Relaxed surfaces of KCuHfSe3 (P21/m)

Miller indices refer to the conventional cell with roughly a = 8.7 Å, b = 3.9 Å, c = 10.3 Å, beta = 120.0°. A slab's termination, or an adsorbate's site, needn't be the most stable one. Unless it was free, the lattice is the bulk crystal's, which may come from another functional.

A (001) slab (4 Cu, 4 Hf, 4 K and 12 Se atoms), relaxed in r2SCAN:
24
Lattice="3.8838 0 0 0 8.7263 0 0 0 30.8002" pbc="T T F"
Se 0.971 6.161 7.653
Se 0.971 2.63 7.754
Hf 2.913 4.452 8.221
K 2.913 8.715 8.632
Cu 0.971 3.048 10.148
Se 2.913 4.502 10.734
Se 0.971 0.834 11.31
Cu 2.913 2.24 11.846
K 0.971 5.426 13.214
Hf 0.971 1.054 13.905
Se 2.913 7.901 14.11
Se 2.913 2.875 14.184
Se 0.971 5.851 16.616
Se 0.971 0.825 16.69
Hf 2.913 7.672 16.896
K 2.913 3.3 17.587
Cu 0.971 6.486 18.954
Se 2.913 7.892 19.49
Se 0.971 4.224 20.066
Cu 2.913 5.679 20.652
K 0.971 0.012 22.168
Hf 0.971 4.274 22.579
Se 2.913 6.097 23.047
Se 2.913 2.565 23.147

A (10-1) slab (4 Cu, 4 Hf, 4 K and 12 Se atoms), relaxed in r2SCAN:
24
Lattice="3.8838 0 0 0 9.4688 0 0 0 30.5021" pbc="T T F"
Se 0.971 6.293 8.049
Cu 0.971 3.94 8.139
Se 2.913 2.834 8.791
K 0.971 0.221 9.096
Hf 2.913 5.384 9.628
Se 2.913 7.835 10.903
Se 0.971 4.826 11.481
Hf 0.971 7.288 12.731
Se 0.971 0.329 13.421
K 2.913 3.029 13.425
Se 2.913 6.408 14.34
Cu 2.913 8.825 14.583
Cu 0.971 0.679 15.919
Se 0.971 3.096 16.162
K 0.971 6.475 17.077
Se 2.913 9.176 17.082
Hf 2.913 2.216 17.771
Se 2.913 4.678 19.021
Se 0.971 1.669 19.599
Hf 0.971 4.12 20.874
K 2.913 9.283 21.406
Se 0.971 6.67 21.712
Cu 2.913 5.564 22.363
Se 2.913 3.211 22.453

A (100) slab (4 Cu, 4 Hf, 4 K and 12 Se atoms), relaxed in r2SCAN:
24
Lattice="3.8838 0 0 0 10.3081 0 0 0 29.9966" pbc="T T F"
K 2.913 5.597 8.185
Se 0.971 7.797 9.387
Se 2.913 0.662 9.869
Se 0.971 3.875 9.911
Cu 0.971 6.1 11.137
Hf 2.913 8.529 11.097
Hf 0.971 1.72 11.396
Cu 2.913 4.205 11.408
Se 2.913 6.401 12.615
Se 0.971 9.578 12.657
Se 2.913 2.49 13.106
K 0.971 4.69 14.702
K 2.913 10.117 15.294
Se 0.971 2.008 16.891
Se 2.913 5.228 17.34
Se 0.971 8.406 17.381
Cu 0.971 0.294 18.589
Hf 2.913 2.779 18.601
Hf 0.971 6.278 18.899
Cu 2.913 8.707 18.859
Se 2.913 0.623 20.085
Se 0.971 3.837 20.127
Se 2.913 7.01 20.61
K 0.971 9.21 21.811

A (101) slab (6 Cu, 6 Hf, 6 K and 18 Se atoms), relaxed in r2SCAN:
36
Lattice="3.8838 0 0 0 16.5877 0 0 0 31.4455" pbc="T T F"
K 2.913 3.789 8.121
Se 0.971 6.347 8.312
Hf 2.913 7.652 9.704
Se 0.971 9.391 10.079
Se 0.971 2.934 10.432
Cu 0.971 5.425 10.599
Cu 2.913 3.833 11.629
Se 2.913 16.566 11.817
Se 2.913 6.366 11.851
K 2.913 10.776 12.467
Hf 0.971 1.571 12.731
Se 0.971 13.471 12.85
Se 2.913 3.065 13.9
Hf 2.913 14.871 14.011
K 0.971 5.705 14.493
Se 0.971 16.562 14.931
Se 0.971 10.247 15.095
Cu 0.971 12.769 15.171
Cu 2.913 11.205 16.274
Se 2.913 13.727 16.351
Se 2.913 7.412 16.515
K 2.913 1.682 16.952
Hf 0.971 9.103 17.434
Se 0.971 4.321 17.545
Se 2.913 10.503 18.595
Hf 2.913 5.816 18.714
K 0.971 13.198 18.978
Se 0.971 1.02 19.595
Se 0.971 7.408 19.628
Cu 0.971 3.553 19.816
Cu 2.913 1.961 20.847
Se 2.913 4.453 21.013
Se 2.913 14.583 21.366
Hf 0.971 16.322 21.742
Se 2.913 1.039 23.134
K 0.971 3.597 23.325
